Relaxed structures from a DFT study of these cases:
- an O vacancy near the interface of amorphous Al2O3 on amorphous In3GaZn2O8
- an O vacancy with added 2 H near the interface of amorphous Al2O3 on amorphous In3GaZn2O8

They can include metastable forms and reference structures, such as a clean host or a free molecule. Learned potentials proposed many of the starting structures, and made any amorphous part.

A periodic cell (Al52Ga10H2In30O157Zn20, charge +2), relaxed in r2SCAN:
271
Lattice="11 0 0 0 11 0 0 0 26.1985" pbc="T T T"
O 7.543 9.483 0.246
O 0.338 10.069 0.209
In 8.229 3.529 0.422
In 2.56 3.751 0.648
O 5.532 7.162 0.591
Zn 6.943 0.246 0.813
Zn 3.602 0.341 0.773
O 9.227 5.191 1.011
Ga 5.731 5.282 1.044
In 3.468 7.462 1.097
In 9.398 9.112 1.082
O 5.99 3.203 1.153
O 1.321 7.734 1.155
O 3.857 5.223 1.417
In 0.096 6.031 1.433
Zn 0.052 2.438 1.632
O 9.186 2.242 1.714
O 3.277 9.677 1.737
O 3.303 2.042 1.91
Zn 1.341 9.713 1.956
O 1.042 3.993 2.281
O 5.855 0.122 2.432
O 9.455 7.498 2.414
O 0.868 0.796 2.554
O 8.859 10.526 2.573
Zn 8.457 5.746 2.713
In 5.338 2.131 2.794
O 6.524 5.646 2.755
O 3.949 7.266 3.165
Zn 4.12 5.192 3.409
Ga 10.335 0.105 3.499
Ga 2.344 1.539 3.459
Zn 8.882 2.741 3.535
O 0.574 6.522 3.638
O 0.25 9.447 3.636
In 4.29 9.464 3.566
O 7.171 1.979 3.941
O 9.445 4.521 4.018
Ga 10.199 7.75 4.124
In 7.268 10.705 4.137
O 4.706 3.532 4.216
O 6.157 8.932 4.212
O 3.551 0.376 4.278
In 0.648 4.444 4.333
Zn 2.325 7.13 4.288
O 10.06 1.512 4.609
In 6.397 6.896 4.569
O 2.656 5.298 4.829
O 1.777 2.578 4.875
O 8.534 7.134 5.014
O 2.971 8.713 5.231
Zn 1.198 9.481 5.364
In 6.338 2.886 5.625
O 8.842 10.165 5.567
O 6.839 5.003 5.694
O 10.842 8.115 5.916
Zn 4.321 0.508 6.042
O 6.352 0.494 5.988
In 8.952 5.033 6.047
In 3.184 3.863 6.135
O 0.096 4.825 6.349
O 5.202 6.984 6.319
In 9.152 1.05 6.455
Zn 1.204 1.55 6.48
O 4.551 2.377 6.628
O 8.171 2.972 6.747
In 8.848 8.422 6.823
O 1.294 10.633 6.855
Zn 0.393 6.577 7.058
In 3.885 8.284 7.143
Zn 5.854 5.488 7.326
O 10.672 1.784 7.581
O 4.295 10.335 7.646
O 2.136 2.843 7.687
O 9.364 6.471 7.656
O 1.781 7.778 7.89
In 6.417 10.773 8.01
O 4.171 4.729 8.088
O 7.196 8.774 8.056
Ga 0.939 9.493 8.216
O 8.331 0.578 8.361
In 3.995 2.573 8.695
In 7.764 2.772 8.83
O 5.926 1.718 8.947
O 6.831 4.822 8.935
O 10.181 9.225 8.85
In 0.398 3.06 8.976
Zn 8.632 5.611 9.209
O 4.363 8.075 9.286
O 9.477 3.866 9.632
Zn 2.295 7.529 9.813
O 1.806 9.705 9.853
In 3.937 10.181 9.877
In 6.551 8.191 9.959
In 9.26 0.035 10.111
O 3.185 1.159 10.051
In 4.829 5.216 10.05
Ga 10.153 8.049 10.34
O 6.056 10.235 10.253
O 1.771 3.729 10.371
O 8.507 7.171 10.436
O 10.772 1.412 10.47
O 0.543 6.931 10.629
Zn 1.414 0.455 10.67
O 4.616 3.273 10.735
O 7.979 1.675 10.851
Zn 5.992 1.742 10.954
O 3.213 6.324 11.056
O 6.01 6.485 11.207
Ga 2.946 2.708 11.502
O 9.766 9.471 11.562
In 9.429 2.887 11.656
In 1.451 5.318 11.803
O 3.757 9.607 12.018
Zn 7.858 6.284 12.078
In 4.452 7.536 12.28
O 2.027 1.261 12.359
O 10.794 4.124 12.461
O 7.901 4.379 12.563
O 5.445 1.287 12.736
O 6.263 8.59 12.651
Zn 5.6 10.409 12.698
O 2.85 4.031 12.805
Ga 9.904 8.833 13.295
O 9.925 1.519 13.43
O 8.662 7.396 13.607
In 2.458 9.593 13.621
Ga 0.789 1.46 13.66
O 0.65 8.404 13.66
O 1.087 5.674 14.041
O 3.348 7.611 13.988
Ga 5.39 2.378 14.199
Al 0.067 4.299 14.169
Al 8.012 4.2 14.25
Zn 3.795 4.177 14.397
H 6.706 6.104 14.507
In 7.16 8.616 14.526
O 1.232 10.963 14.636
O 6.384 10.476 14.659
O 0.938 2.908 14.773
O 9.347 9.808 14.838
Al 0.918 7.147 14.882
O 7.565 2.629 14.959
O 9.52 4.754 14.962
O 7.075 5.526 15.191
In 9.194 0.956 15.288
O 3.095 9.443 15.701
O 3.993 5.719 15.794
O 10.405 7.292 15.835
Al 3.643 7.669 15.805
H 7.404 2.708 15.935
O 5.662 7.594 15.877
O 5.209 1.551 16.004
Al 8.992 6.257 15.986
Al 6.124 0.061 16.267
O 1.971 6.957 16.252
Al 9.855 8.909 16.328
Al 1.84 10.54 16.309
O 2.943 3.526 16.352
Al 5.583 5.813 16.518
Al 1.207 2.661 16.559
O 8.194 8.059 16.562
O 10.351 2.105 16.682
Al 2.322 5.227 16.667
O 7.84 0.326 16.8
O 2.039 1.155 16.922
Al 4.45 2.819 17.02
O 0.586 4.362 17.009
O 0.288 9.761 16.964
O 5.674 4.142 17.222
O 5.546 9.771 17.326
Al 9.788 3.647 17.394
O 8.769 5.157 17.365
Al 6.557 8.198 17.456
O 7.956 2.856 17.726
O 3.91 7.73 17.832
O 6.55 6.358 17.965
Al 7.223 4.44 18.118
O 2.609 10.24 18.213
Al 4.124 9.399 18.319
Al 7.877 1.212 18.357
O 2.543 5.327 18.422
O 4.135 2.044 18.534
Al 0.849 9.63 18.704
Al 2.483 1.129 18.775
O 1.367 2.625 18.784
Al 2.729 6.984 18.937
O 6.413 0.596 19.132
Al 1.14 4.415 19.125
O 1.323 7.991 19.142
O 10.078 3.501 19.173
O 6.852 8.534 19.194
O 9.303 0.887 19.349
O 10.152 9.104 19.273
O 0.003 5.744 19.428
O 0.795 0.257 19.531
Al 10.833 1.888 19.544
Al 7.196 6.809 19.709
O 7.496 4.741 19.85
Al 10.655 7.438 19.906
Al 5.031 1.541 20.017
Al 9.411 5.036 20.009
O 8.909 6.809 20.018
O 4.529 9.361 20.108
Al 6.356 9.985 20.283
Al 9.456 10.361 20.266
O 3.29 0.876 20.46
O 3.42 6.794 20.546
O 1.824 4.34 20.904
O 5.907 6.385 20.855
O 5.905 2.833 20.975
O 7.945 10.233 21.055
O 0.411 1.943 21.263
Al 6.094 4.633 21.344
Al 4.815 7.765 21.307
O 5.543 0.361 21.379
Al 0.949 0.228 21.471
O 2.021 9.811 21.503
Al 3.756 10.442 21.507
O 0.126 7.428 21.617
O 9.833 4.639 21.661
Al 2.93 5.523 21.66
O 10.395 10.443 21.727
O 6.173 8.78 21.923
Al 1.344 3.122 22.104
O 4.34 4.578 22.201
Al 6.497 1.666 22.326
Al 1.662 8.182 22.387
Al 0.095 5.78 22.561
O 3.613 8.346 22.559
O 8.153 2.305 22.702
Al 7.527 9.593 22.654
O 7.157 4.871 22.826
O 1.88 6.343 22.813
O 2.736 2.436 23.006
Al 8.789 4.11 22.997
O 3.95 10.925 23.3
O 1.006 0.437 23.405
O 0.635 4.084 23.352
Al 10.423 10.026 23.428
O 6.982 0.092 23.547
Al 4.119 3.408 23.522
O 8.952 8.923 23.466
O 5.56 2.391 23.688
O 9.782 5.905 23.779
Al 2.629 0.882 23.882
O 0.71 8.825 23.854
O 4.968 6.465 24.001
Al 6.506 5.782 24.229
Al 4.104 7.93 24.199
Al 8.56 1.554 24.283
Al 9.204 7.401 24.425
Al 5.379 10.814 24.358
O 9.826 0.344 24.571
O 9.33 3.368 24.611
O 7.508 7.132 24.836
O 5.352 9.107 24.808
Al 0.056 3.864 24.984
O 3.985 3.396 25.301
O 2.779 8.052 25.335
Al 0.514 0.613 25.384
O 2.328 0.621 25.556
Al 5.666 2.593 25.593
O 6.551 4.617 25.564
Al 0.985 8.413 25.622
O 7.443 1.796 25.653
O 5.168 0.773 25.839
O 10.228 7.781 25.801
Al 6.512 8.228 25.828
O 0.448 2.342 25.869
O 1.004 4.97 25.978

A periodic cell (Al52Ga10H2In30O157Zn20, charge +2), relaxed in r2SCAN:
271
Lattice="11 0 0 0 11 0 0 0 26.1985" pbc="T T T"
O 7.546 9.475 0.244
O 0.342 10.059 0.208
In 8.242 3.517 0.407
In 2.558 3.735 0.646
O 5.546 7.153 0.617
Zn 6.953 0.239 0.81
Zn 3.61 0.324 0.768
O 9.23 5.171 1.03
Ga 5.735 5.266 1.049
In 3.474 7.445 1.099
In 9.405 9.108 1.068
O 5.984 3.19 1.157
O 1.327 7.723 1.165
O 3.857 5.209 1.418
In 0.095 6.022 1.425
Zn 0.055 2.42 1.627
O 9.189 2.226 1.702
O 3.28 9.662 1.733
O 3.305 2.026 1.907
Zn 1.344 9.707 1.952
O 1.048 3.964 2.291
O 5.855 0.104 2.429
O 9.45 7.489 2.397
O 0.867 0.774 2.552
O 8.856 10.52 2.557
Zn 8.455 5.735 2.722
In 5.333 2.116 2.79
O 6.523 5.62 2.764
O 3.959 7.249 3.171
Ga 2.339 1.526 3.448
Zn 4.107 5.172 3.405
Ga 10.325 0.091 3.497
Zn 8.883 2.74 3.513
O 0.566 6.495 3.63
O 0.241 9.431 3.625
In 4.295 9.455 3.554
O 7.172 1.978 3.921
O 9.448 4.507 4.035
Ga 10.198 7.731 4.096
In 7.27 10.693 4.113
O 4.694 3.514 4.224
O 6.149 8.925 4.233
O 3.552 0.366 4.267
In 0.64 4.421 4.342
Zn 2.316 7.109 4.265
O 10.064 1.517 4.587
In 6.375 6.88 4.559
O 2.64 5.28 4.828
O 1.784 2.557 4.875
O 8.527 7.111 4.983
O 2.943 8.706 5.202
Zn 1.172 9.469 5.356
O 8.867 10.17 5.523
In 6.346 2.875 5.611
O 6.837 4.989 5.686
O 10.833 8.085 5.895
Zn 4.323 0.497 6.021
O 6.362 0.499 5.958
In 3.205 3.832 6.109
In 8.944 5.014 6.06
O 5.162 6.938 6.299
In 9.148 1.054 6.427
O 0.093 4.792 6.384
Zn 1.218 1.52 6.465
O 4.573 2.353 6.635
O 8.162 2.964 6.755
In 8.851 8.402 6.754
O 1.285 10.611 6.855
Zn 0.367 6.559 7.067
In 3.849 8.272 7.089
Zn 5.864 5.467 7.317
O 10.673 1.801 7.527
O 4.297 10.322 7.62
O 2.159 2.815 7.679
O 9.336 6.458 7.663
O 1.741 7.767 7.88
O 7.147 8.77 7.871
O 4.157 4.7 8.044
In 6.414 10.782 7.966
Ga 0.926 9.485 8.223
O 8.326 0.569 8.333
In 4.015 2.541 8.692
In 7.776 2.774 8.845
In 0.405 3.115 8.879
O 6.828 4.817 8.935
O 10.168 9.224 8.855
O 5.943 1.695 8.979
O 4.315 8.027 9.194
Zn 8.639 5.598 9.263
O 9.501 3.845 9.632
In 6.478 8.1 9.696
Zn 2.223 7.529 9.807
O 1.824 9.675 9.853
In 3.96 10.143 9.858
O 3.236 1.125 10.044
In 4.698 5.251 9.986
In 9.239 10.97 10.063
O 6.089 10.127 10.191
O 10.805 1.322 10.348
O 1.694 3.715 10.405
O 8.436 7.238 10.381
Ga 10.112 8.053 10.357
O 0.475 6.903 10.611
Zn 1.469 0.447 10.659
O 4.606 3.308 10.731
O 8.01 1.682 10.852
Zn 5.984 1.664 10.953
O 3.131 6.334 11.047
O 5.915 6.54 11.073
Ga 2.949 2.751 11.523
In 9.667 2.644 11.602
O 9.765 9.484 11.572
In 1.37 5.319 11.824
O 3.826 9.573 12.016
H 6.817 4.511 12.195
Zn 7.664 6.885 12.163
O 2.027 1.304 12.328
In 4.435 7.496 12.276
O 10.607 4.168 12.479
O 5.443 1.23 12.71
O 7.581 4.859 12.671
Zn 5.632 10.336 12.742
O 2.829 4.072 12.823
O 6.3 8.431 12.794
O 10.026 1.361 13.359
Ga 9.953 8.972 13.35
Ga 0.855 1.432 13.702
O 8.74 7.537 13.672
O 0.679 8.461 13.7
In 2.535 9.566 13.654
O 0.967 5.719 13.98
O 3.372 7.59 13.996
Ga 5.617 2.347 14.203
Al 10.989 4.318 14.176
Al 7.912 4.229 14.293
Zn 3.898 4.089 14.364
O 7.559 2.562 14.504
H 6.678 6.144 14.615
O 1.372 10.968 14.644
O 0.904 2.935 14.743
In 7.213 8.664 14.664
O 6.361 10.492 14.672
O 9.444 4.785 14.947
Al 0.883 7.16 14.894
O 9.36 9.902 14.897
In 9.037 1.107 15.217
O 7.072 5.573 15.292
O 3.14 9.416 15.736
O 4.021 5.72 15.826
Al 3.661 7.642 15.824
O 10.395 7.323 15.877
O 5.67 7.614 15.936
O 5.223 1.573 15.985
Al 8.993 6.267 16.04
O 1.974 6.926 16.224
Al 6.114 0.089 16.294
O 2.957 3.515 16.316
Al 1.892 10.536 16.335
Al 9.871 8.963 16.365
Al 1.187 2.668 16.533
O 10.318 2.131 16.631
Al 5.588 5.827 16.586
O 8.202 8.107 16.621
Al 2.352 5.209 16.665
O 7.822 0.355 16.803
O 2.02 1.169 16.927
Al 4.473 2.831 17.007
O 0.595 4.358 17.008
O 0.338 9.762 16.973
O 5.675 4.156 17.283
Al 9.75 3.616 17.435
O 8.787 5.165 17.411
O 5.554 9.791 17.36
Al 6.558 8.213 17.509
O 8.008 2.875 17.837
O 3.907 7.726 17.856
O 6.566 6.377 18.014
Al 7.233 4.43 18.154
O 2.629 10.262 18.216
Al 4.127 9.397 18.335
Al 7.891 1.219 18.365
O 2.541 5.319 18.425
O 4.152 2.038 18.515
Al 0.867 9.641 18.712
Al 2.498 1.147 18.772
O 1.38 2.621 18.804
Al 2.726 6.972 18.95
Al 1.118 4.411 19.113
O 6.431 0.603 19.154
O 10.138 3.518 19.202
O 1.34 8.007 19.161
O 6.857 8.546 19.238
O 10.159 9.111 19.262
O 9.325 0.886 19.356
O 0.01 5.768 19.428
O 0.812 0.252 19.554
Al 10.855 1.885 19.569
Al 7.209 6.816 19.745
O 7.508 4.765 19.887
Al 10.667 7.454 19.918
Al 5.045 1.555 20.008
Al 9.425 5.056 20.021
O 8.922 6.829 20.053
O 4.533 9.371 20.126
Al 6.365 10.003 20.302
Al 9.467 10.361 20.271
O 3.309 0.896 20.457
O 3.427 6.792 20.553
O 1.821 4.344 20.909
O 5.915 6.401 20.891
O 5.909 2.848 20.974
O 7.959 10.24 21.073
O 0.417 1.933 21.289
Al 4.815 7.779 21.314
O 5.552 0.377 21.392
Al 6.104 4.645 21.355
Al 0.957 0.219 21.486
O 2.048 9.82 21.527
Al 3.771 10.472 21.505
O 0.144 7.433 21.627
O 9.844 4.642 21.67
Al 2.933 5.521 21.664
O 10.409 10.422 21.733
O 6.168 8.801 21.948
Al 1.357 3.121 22.106
O 4.345 4.582 22.211
Al 6.498 1.685 22.32
Al 1.681 8.176 22.398
Al 0.108 5.775 22.568
O 3.616 8.315 22.58
O 8.158 2.298 22.7
Al 7.54 9.591 22.665
O 7.168 4.864 22.84
O 1.887 6.333 22.826
O 2.746 2.428 23.01
Al 8.8 4.096 22.998
O 3.962 10.921 23.306
O 1.011 0.428 23.424
O 0.646 4.075 23.358
Al 10.432 10.008 23.434
Al 4.123 3.409 23.527
O 8.96 8.909 23.474
O 7.005 0.092 23.568
O 5.568 2.396 23.692
O 9.799 5.895 23.791
Al 2.639 0.875 23.89
O 0.723 8.816 23.863
O 4.973 6.441 24.053
Al 6.519 5.768 24.243
Al 4.111 7.909 24.214
Al 8.538 1.512 24.273
Al 9.213 7.387 24.431
Al 5.391 10.799 24.361
O 9.825 0.327 24.573
O 9.333 3.356 24.613
O 7.518 7.119 24.849
O 5.356 9.093 24.819
Al 0.058 3.852 24.983
O 3.988 3.386 25.307
O 2.785 8.038 25.347
Al 0.519 0.603 25.375
O 2.334 0.612 25.563
Al 5.667 2.582 25.597
O 6.564 4.604 25.578
Al 0.994 8.402 25.627
O 7.443 1.784 25.657
O 5.174 0.761 25.839
O 10.24 7.764 25.806
Al 6.517 8.213 25.836
O 0.457 2.332 25.868
O 1.004 4.956 25.985

A periodic cell (Al52Ga10H2In30O157Zn20, charge +2), relaxed in r2SCAN:
271
Lattice="11 0 0 0 11 0 0 0 26.1985" pbc="T T T"
O 7.542 9.474 0.244
O 0.335 10.055 0.21
In 8.234 3.522 0.412
In 2.557 3.74 0.644
O 5.54 7.152 0.61
Zn 6.949 0.238 0.81
Zn 3.604 0.328 0.771
O 9.226 5.178 1.024
Ga 5.732 5.269 1.047
In 3.47 7.446 1.097
In 9.4 9.105 1.067
O 5.983 3.192 1.156
O 1.322 7.721 1.162
O 3.855 5.212 1.416
In 0.094 6.019 1.423
Zn 0.054 2.43 1.623
O 9.19 2.233 1.704
O 3.277 9.662 1.731
O 3.302 2.032 1.906
Zn 1.342 9.703 1.952
O 1.045 3.977 2.284
O 5.851 0.108 2.429
O 9.45 7.493 2.401
O 0.866 0.782 2.542
O 8.854 10.523 2.554
Zn 8.456 5.741 2.719
In 5.332 2.119 2.79
O 6.523 5.626 2.76
O 3.955 7.253 3.167
Ga 2.335 1.53 3.446
Zn 4.111 5.18 3.403
Ga 10.326 0.098 3.485
Zn 8.882 2.745 3.517
O 0.567 6.504 3.631
O 0.241 9.439 3.625
In 4.295 9.456 3.552
O 7.173 1.982 3.919
O 9.45 4.514 4.03
Ga 10.199 7.739 4.102
In 7.27 10.696 4.112
O 4.697 3.521 4.22
O 6.153 8.924 4.223
O 3.539 0.364 4.263
In 0.642 4.43 4.339
Zn 2.317 7.117 4.268
O 10.068 1.518 4.584
In 6.384 6.883 4.559
O 2.643 5.287 4.824
O 1.782 2.565 4.872
O 8.531 7.119 4.991
O 2.951 8.708 5.207
Zn 1.182 9.479 5.352
O 8.857 10.172 5.533
In 6.344 2.876 5.61
O 6.841 4.991 5.683
O 6.345 0.497 5.942
O 10.84 8.098 5.899
Zn 4.309 0.498 6.018
In 3.204 3.843 6.108
In 8.948 5.022 6.056
O 5.172 6.945 6.3
In 9.162 1.057 6.426
O 0.097 4.802 6.377
Zn 1.218 1.534 6.472
O 4.562 2.356 6.623
O 8.17 2.966 6.741
In 8.855 8.41 6.77
O 1.286 10.621 6.851
Zn 0.374 6.568 7.063
In 3.862 8.273 7.098
Zn 5.875 5.475 7.319
O 10.676 1.807 7.545
O 4.295 10.323 7.617
O 2.158 2.831 7.68
O 9.346 6.465 7.659
O 1.757 7.771 7.883
O 7.155 8.77 7.904
In 6.418 10.779 7.943
O 4.169 4.706 8.044
Ga 0.936 9.488 8.216
O 8.331 0.569 8.322
In 4.019 2.55 8.685
In 7.79 2.789 8.831
O 10.179 9.228 8.849
O 5.954 1.709 8.923
In 0.416 3.122 8.899
O 6.845 4.819 8.928
O 4.336 8.044 9.216
Zn 8.643 5.622 9.261
O 9.508 3.867 9.635
Zn 2.235 7.529 9.811
In 6.498 8.141 9.756
O 1.818 9.686 9.852
In 3.95 10.146 9.857
In 9.283 0 10.04
O 3.239 1.132 10.034
In 4.722 5.238 9.992
O 6.077 10.19 10.185
O 10.824 1.367 10.366
O 1.722 3.745 10.399
O 8.456 7.256 10.389
Ga 10.131 8.077 10.373
O 0.492 6.924 10.631
Zn 1.475 0.458 10.666
O 4.624 3.293 10.727
O 8.026 1.688 10.828
Zn 6.01 1.538 10.868
O 3.15 6.335 11.046
O 5.946 6.515 11.079
Ga 2.957 2.765 11.509
In 9.641 2.695 11.606
O 9.816 9.534 11.562
In 1.387 5.335 11.843
O 3.811 9.574 12.018
H 6.916 4.459 12.17
Zn 7.694 6.815 12.169
O 2.04 1.321 12.331
In 4.457 7.489 12.269
O 10.664 4.162 12.484
O 5.481 1.216 12.656
O 7.679 4.793 12.658
O 6.307 8.46 12.717
O 2.857 4.083 12.821
Zn 5.617 10.321 12.773
Ga 9.934 9.022 13.35
O 10.014 1.421 13.367
O 8.751 7.583 13.611
In 2.501 9.506 13.641
Ga 0.851 1.426 13.692
O 0.644 8.43 13.729
Ga 5.637 2.479 13.974
O 0.981 5.69 14.026
O 3.41 7.584 13.995
Al 0.011 4.274 14.193
Zn 3.859 4.153 14.396
Al 7.874 4.314 14.373
O 7.487 2.609 14.53
In 7.128 8.502 14.64
O 1.343 10.94 14.615
O 6.307 10.402 14.694
O 0.949 2.904 14.765
Al 0.799 7.131 14.93
O 9.374 9.955 14.894
O 9.488 4.667 15.016
In 9.028 1.14 15.21
O 7.231 5.645 15.376
O 3.129 9.422 15.729
O 4.049 5.707 15.807
Al 3.66 7.638 15.832
H 4.056 1.07 15.945
O 10.298 7.293 15.887
O 5.621 7.651 15.96
O 4.962 1.433 16.073
Al 8.917 6.177 16.053
O 1.96 6.927 16.214
Al 6.121 0.003 16.301
O 2.973 3.528 16.324
Al 9.809 8.963 16.346
Al 1.841 10.498 16.312
Al 5.721 5.835 16.406
Al 1.208 2.64 16.564
O 8.137 8.235 16.638
O 10.346 2.097 16.657
Al 2.343 5.221 16.661
O 7.757 0.451 16.78
O 2.14 1.144 16.848
O 0.612 4.347 17.007
O 0.307 9.74 16.969
Al 4.452 2.952 17.113
O 5.73 4.149 17.205
Al 9.78 3.62 17.418
O 5.521 9.793 17.411
O 8.871 5.189 17.524
Al 6.53 8.21 17.527
O 8.031 2.904 17.83
O 3.868 7.726 17.863
O 6.578 6.366 17.987
Al 7.258 4.475 18.129
O 2.604 10.254 18.221
Al 7.874 1.255 18.374
O 2.542 5.301 18.42
Al 4.092 9.377 18.366
O 4.146 2.099 18.572
O 1.385 2.579 18.722
Al 0.841 9.623 18.711
Al 2.508 1.117 18.776
Al 2.71 6.955 18.956
Al 1.106 4.389 19.1
O 6.421 0.62 19.161
O 10.183 3.508 19.194
O 1.327 7.997 19.166
O 9.309 0.882 19.347
O 6.827 8.531 19.258
O 10.147 9.108 19.279
O 0.801 0.241 19.539
Al 10.854 1.863 19.541
O 0.03 5.764 19.45
Al 7.2 6.801 19.737
O 7.494 4.756 19.881
Al 10.654 7.447 19.922
Al 5.044 1.551 20.04
Al 9.424 5.052 19.986
O 8.915 6.822 20.043
O 4.515 9.358 20.143
Al 6.348 9.991 20.314
Al 9.447 10.36 20.274
O 3.309 0.868 20.451
O 3.421 6.778 20.554
O 1.836 4.304 20.883
O 5.91 6.39 20.891
O 5.913 2.836 20.996
O 7.941 10.236 21.076
O 0.43 1.926 21.257
Al 4.81 7.761 21.322
O 5.543 0.365 21.402
Al 6.109 4.636 21.352
Al 0.944 0.212 21.483
O 2.028 9.811 21.524
Al 3.757 10.446 21.519
O 9.829 4.641 21.649
O 0.119 7.44 21.635
Al 2.926 5.498 21.65
O 10.39 10.434 21.735
O 6.155 8.791 21.96
Al 1.353 3.109 22.098
O 4.341 4.572 22.209
Al 6.504 1.669 22.338
Al 1.666 8.167 22.395
Al 0.087 5.771 22.549
O 3.602 8.316 22.577
O 8.162 2.294 22.705
Al 7.528 9.586 22.672
O 7.164 4.859 22.841
O 1.869 6.316 22.8
O 2.742 2.424 23.009
Al 8.799 4.103 22.993
O 0.628 4.064 23.341
O 3.949 10.914 23.311
O 1.003 0.433 23.416
Al 10.422 10.008 23.434
Al 4.122 3.402 23.525
O 8.953 8.907 23.476
O 6.992 0.087 23.568
O 5.564 2.386 23.699
O 9.784 5.885 23.781
Al 2.629 0.873 23.89
O 0.716 8.817 23.863
O 4.968 6.446 24.037
Al 6.512 5.768 24.238
Al 4.105 7.911 24.211
Al 8.553 1.533 24.285
Al 9.207 7.382 24.427
Al 5.382 10.8 24.364
O 9.823 0.327 24.578
O 9.33 3.356 24.614
O 7.512 7.119 24.845
O 5.347 9.094 24.823
Al 0.058 3.85 24.975
O 3.984 3.385 25.305
O 2.777 8.03 25.342
Al 0.513 0.6 25.381
O 2.326 0.605 25.562
Al 5.664 2.582 25.599
O 6.557 4.606 25.575
Al 0.987 8.398 25.625
O 7.443 1.785 25.66
O 5.169 0.762 25.843
O 10.235 7.758 25.801
Al 6.512 8.214 25.834
O 0.454 2.331 25.863
O 1.002 4.956 25.975
